Relaxed structures: F-43m CdTe(110) on F-43m YNiBi(110)

1 cell of CdTe(110) on 1 of YNiBi(110), with [1-10] along [1-10]; the film is strained by −1.5% and −1.5% in the plane and +1.7% along its normal. The learned potential PET-MAD placed the film on the substrate, for up to three pairs of terminations. DFT then relaxed up to 6 Å on each side of the interface, with the rest of the substrate held and the rest of the film rigid, and the same atoms of each slab alone.

The interface (10 Bi, 10 Cd, 10 Ni, 10 Te and 10 Y atoms), relaxed in r2SCAN+rVV10:
50
Lattice="4.5449 0 0 0 6.4275 0 0 0 57.6" pbc="T T F"
Bi 2.272 0.04 6.645
Y 2.27 3.206 6.816
Ni 4.541 1.529 6.97
Ni 2.272 4.821 9.023
Y 4.544 6.426 9.033
Bi 4.542 3.231 9.053
Bi 2.272 0 11.33
Ni 0 1.607 11.33
Y 2.272 3.214 11.33
Y 0 0 13.603
Bi 0 3.214 13.603
Ni 2.272 4.821 13.603
Bi 2.272 0 15.875
Ni 0 1.607 15.875
Y 2.272 3.214 15.875
Y 0 0 18.148
Bi 0 3.214 18.148
Ni 2.272 4.821 18.148
Bi 2.272 0 20.42
Ni 0 1.607 20.42
Y 2.272 3.214 20.42
Y 0 0.005 22.688
Bi 0 3.22 22.691
Ni 2.272 4.83 22.69
Bi 2.272 0.018 24.949
Ni 4.544 1.612 24.971
Y 2.272 3.227 24.974
Y 4.544 0.032 27.202
Bi 4.544 3.3 27.224
Ni 2.272 4.88 27.178
Te 2.27 6.258 29.418
Cd 4.542 1.852 29.717
Cd 2.265 4.926 31.909
Te 4.537 3.262 32.07
Cd 4.536 1.615 34.335
Te 2.264 6.392 34.335
Te 4.536 3.179 36.681
Cd 2.263 4.829 36.682
Cd 4.536 1.615 39.028
Te 2.264 6.392 39.028
Te 4.536 3.179 41.374
Cd 2.263 4.829 41.375
Cd 4.536 1.615 43.722
Te 2.264 6.392 43.721
Te 4.536 3.179 46.068
Cd 2.263 4.829 46.068
Te 2.262 0.029 48.355
Cd 4.535 1.701 48.505
Cd 2.264 4.358 50.149
Te 4.536 3.021 50.975

The strained slab of F-43m CdTe(110) alone (10 Cd and 10 Te atoms), relaxed in r2SCAN+rVV10:
20
Lattice="4.5449 0 0 0 6.4275 0 0 0 34.56" pbc="T T F"
Te 2.256 6.28 6.507
Cd 4.528 1.188 7.333
Cd 2.254 4.959 8.976
Te 4.526 3.287 9.126
Te 2.256 0.011 11.412
Cd 4.527 1.661 11.413
Te 4.528 3.224 13.759
Cd 2.255 4.875 13.759
Te 2.256 0.011 16.105
Cd 4.527 1.661 16.106
Te 4.528 3.224 18.452
Cd 2.255 4.875 18.453
Te 2.256 0.011 20.799
Cd 4.527 1.661 20.799
Te 4.528 3.224 23.145
Cd 2.255 4.875 23.146
Te 2.253 0.074 25.433
Cd 4.527 1.746 25.583
Cd 2.255 4.403 27.227
Te 4.528 3.066 28.053
